Relaxed point defects in Na2NiGa6Al20O41 (C2/m)

Each is one defect in a periodic cell, named by the atoms that it adds and removes. Nearby atoms may have rearranged, and its site needn't be the most stable one. Unless it was free, the lattice is the bulk crystal's, which may come from another functional.

One interstitial He atom (Al80Ga24HeNa8Ni4O164), relaxed in r2SCAN with the lattice free:
281
Lattice="-9.7161 5.669 -0.0422 -19.4322 -0.0001 -0.0842 6.5847 -0.0002 25.0259" pbc="T T T"
Ni -19.433 0.002 -0.085
Al -21.862 1.419 -0.096
Al -17.005 1.419 -0.075
Al -12.146 1.419 -0.054
Ni -24.291 2.836 -0.107
Ni -14.575 2.836 -0.065
Al -21.862 4.253 -0.096
Al -17.004 4.254 -0.075
Al -12.146 4.254 -0.054
Ni -9.717 0.002 -0.043
Al -7.288 1.419 -0.033
Al -7.288 4.253 -0.033
O -17.718 0.002 0.998
O -12.876 0.001 1.048
O -8.002 0.002 1.04
O -20.384 1.326 1.048
O -22.576 2.836 0.978
O -17.735 2.836 1.026
O -12.859 2.836 1.019
O -25.243 4.16 1.025
O -20.384 4.346 1.048
O -3.16 0.002 1.09
O -10.668 1.326 1.09
O -15.526 1.512 1.067
O -5.81 1.512 1.109
O -8.018 2.836 1.068
O -15.526 4.161 1.067
O -10.668 4.347 1.089
Ga -19.518 2.836 1.739
Ga -14.661 0.001 1.758
Ga -4.945 0.002 1.8
Ga -9.802 2.836 1.78
Al -16.284 2.836 2.335
Al -11.426 0.001 2.358
Al -1.71 0.002 2.4
Al -6.568 2.836 2.377
Al -17.732 0.001 2.833
Al -22.589 2.836 2.813
Al -8.016 0.002 2.875
Al -12.874 2.836 2.854
O -16.84 1.424 3.341
O -16.839 4.248 3.341
O -21.696 4.258 3.322
O -9.763 0.001 3.412
O -11.981 1.414 3.363
O -7.123 1.424 3.383
O -2.263 1.415 3.406
O -14.622 2.836 3.388
O -4.906 2.836 3.431
O -7.123 4.248 3.383
O -11.981 4.258 3.363
O -0.047 0.002 3.454
O -19.487 2.836 3.533
O -14.632 0.001 3.552
O -4.916 0.002 3.594
O -9.774 2.836 3.574
Al -20.211 1.421 4.523
Al -15.357 1.417 4.541
Al -25.072 4.255 4.499
Al -20.211 4.251 4.523
Al -15.357 4.256 4.54
Al -10.497 1.421 4.564
Al -5.64 1.418 4.584
Al -10.497 4.251 4.564
O -16.066 2.836 5.538
O -11.207 0.001 5.561
O -1.491 0.002 5.603
O -6.352 2.836 5.58
O -16.05 0.003 5.683
O -6.334 0.001 5.725
O -18.757 1.462 5.739
O -20.904 2.836 5.664
O -11.191 2.836 5.705
O -18.757 4.211 5.739
O -23.615 4.295 5.71
O -13.9 4.298 5.75
O -13.9 1.375 5.75
O -4.183 1.378 5.795
O -9.038 1.463 5.773
O -9.038 4.209 5.773
Ga -8.113 0.003 6.302
Ga 1.603 0 6.344
Ga -12.975 2.836 6.272
Ga -3.252 2.837 6.32
Al -14.448 0.001 6.787
Al -4.732 0.002 6.829
Al -19.308 2.836 6.777
Al -9.585 2.836 6.811
Ga -16.099 2.837 7.338
Ga -20.955 5.668 7.32
Ga -1.523 0.005 7.404
Ga -6.38 2.837 7.381
O -17.871 2.836 8.025
O -22.732 5.666 7.998
O -3.3 0.007 8.082
O -15.268 1.289 8.066
O -5.556 1.281 8.098
O -10.407 1.552 8.078
O -0.692 1.551 8.136
O -8.154 2.836 8.074
O -20.125 4.122 8.052
O -10.407 4.121 8.078
O -15.267 4.384 8.066
O -5.556 4.392 8.098
O -8.047 0.01 8.219
O -12.924 2.837 8.184
O -3.17 2.837 8.234
O -8.048 5.664 8.219
Al -18.58 1.416 9.232
Al -21.001 2.837 9.249
Al -11.292 2.836 9.236
Al -23.426 4.259 9.197
Al -18.579 4.256 9.231
Al -25.86 5.666 9.195
Al -6.428 0.007 9.28
Al -13.73 1.423 9.254
Al -8.867 1.42 9.281
Al -3.994 1.415 9.279
Al -13.73 4.25 9.255
Al -8.867 4.252 9.28
O -19.364 2.836 10.143
O -24.238 5.667 10.117
O -4.804 0.006 10.202
O -16.986 1.365 10.182
O -7.275 1.377 10.249
O -12.134 1.469 10.169
O -14.49 2.836 10.227
O -9.673 2.836 10.181
O -4.774 2.836 10.17
O -21.85 4.216 10.187
O -12.133 4.203 10.172
O -16.985 4.307 10.179
O -7.276 4.295 10.246
O -19.343 5.668 10.177
O 0.089 0.004 10.264
O -2.419 1.459 10.269
Al -16.18 2.836 10.743
Al -11.309 0.022 10.763
Al -6.427 2.837 10.772
Al -11.311 5.653 10.763
Na -8.039 0.006 12.081
Na -12.769 2.827 12.054
Na -3.565 2.811 12.134
Na -8.033 5.644 12.08
O -11.324 0.218 12.449
O -16.368 2.841 12.436
He -20.996 2.895 12.408
O -11.341 5.481 12.449
O -6.206 2.846 12.461
Na -14.456 0.016 12.823
Na -18.991 2.815 12.755
Na -9.761 2.821 12.843
Na -14.449 5.63 12.824
Al -11.264 0.022 14.134
Al -16.137 2.836 14.124
Al -11.266 5.653 14.135
Al -6.381 2.836 14.154
O -15.287 1.377 14.648
O -20.148 4.217 14.619
O -15.287 4.294 14.65
O -3.223 0.003 14.743
O -5.577 1.364 14.715
O -10.43 1.468 14.717
O -0.715 1.456 14.703
O -17.79 2.836 14.725
O -12.894 2.836 14.72
O -8.073 2.836 14.669
O -10.43 4.204 14.711
O -5.577 4.307 14.719
O -22.655 5.668 14.654
O -17.759 5.666 14.692
O 1.673 0.006 14.775
O -3.202 2.835 14.757
Al -13.699 1.421 15.623
Al -8.835 1.422 15.64
Al -1.565 2.837 15.646
Al -18.573 4.259 15.612
Al -13.7 4.251 15.626
Al -8.835 4.25 15.638
Al -16.136 5.665 15.614
Al 3.296 0.007 15.699
Al -3.988 1.417 15.674
Al 0.86 1.414 15.698
Al -11.273 2.837 15.656
Al -3.987 4.255 15.673
O -14.522 0.01 16.683
O -19.397 2.836 16.658
O -9.643 2.837 16.706
O -14.523 5.663 16.684
O -17.011 1.281 16.797
O -7.299 1.289 16.828
O -12.156 1.553 16.821
O -2.439 1.553 16.849
O -14.412 2.836 16.827
O -21.872 4.12 16.764
O -12.155 4.119 16.821
O -17.011 4.391 16.797
O -7.299 4.383 16.828
O -19.266 5.666 16.811
O 0.166 0.006 16.894
O -4.695 2.836 16.876
Ga -16.188 2.836 17.516
Ga -21.043 5.667 17.493
Ga -1.611 0.005 17.578
Ga -6.469 2.836 17.559
Al -8.118 0.001 18.107
Al 1.599 0.002 18.149
Al -12.978 2.836 18.088
Al -3.256 2.836 18.123
Ga -14.453 0.003 18.599
Ga -4.737 0 18.641
Ga -19.315 2.836 18.574
Ga -9.592 2.836 18.621
O -8.667 1.375 19.144
O -13.527 1.463 19.126
O -13.527 4.209 19.125
O -18.384 4.294 19.1
O -8.667 4.298 19.144
O -6.518 0.002 19.214
O 1.048 1.378 19.183
O -3.808 1.461 19.16
O -11.373 2.836 19.193
O -1.661 2.836 19.235
O -3.808 4.211 19.16
O -11.358 0.001 19.337
O 3.199 0.001 19.256
O -16.215 2.836 19.316
O -1.642 0.002 19.379
O -6.5 2.836 19.359
Al -12.068 1.421 20.334
Al -16.928 4.255 20.313
Al -12.068 4.251 20.333
Al -7.211 1.416 20.356
Al -2.354 1.421 20.375
Al 2.504 1.417 20.396
Al -7.211 4.256 20.355
Al -2.354 4.251 20.375
O -7.936 0.001 21.345
O -12.792 2.836 21.324
O 1.781 0.002 21.387
O -3.079 2.836 21.364
O -12.803 0.001 21.486
O -3.087 0.002 21.528
O -15.444 1.424 21.514
O -10.585 1.413 21.535
O -17.661 2.836 21.465
O -7.944 2.836 21.508
O -15.444 4.248 21.514
O -20.302 4.258 21.492
O -10.585 4.259 21.535
O -5.727 1.423 21.556
O -0.87 1.414 21.576
O -5.727 4.249 21.556
Al -9.693 2.836 22.043
Al -4.834 0.001 22.064
Al 4.882 0.002 22.106
Al 0.023 2.836 22.084
Al -11.14 0.001 22.54
Al -15.998 2.836 22.519
Al -1.424 0.002 22.582
Al -6.282 2.836 22.561
Ga -7.905 0.001 23.138
Ga -12.763 2.836 23.117
Ga 1.811 0.002 23.18
Ga -3.047 2.836 23.158
O -9.69 0.001 23.849
O -11.898 1.326 23.808
O -7.039 1.511 23.83
O -14.547 2.836 23.829
O -16.755 4.16 23.788
O -7.039 4.161 23.83
O -11.898 4.346 23.808
O -4.848 0.001 23.899
O 0.026 0.002 23.891
O 4.868 0.002 23.941
O -2.182 1.326 23.85
O 2.677 1.512 23.872
O -9.706 2.836 23.878
O -4.831 2.836 23.871
O 0.01 2.836 23.919
O -2.182 4.346 23.85
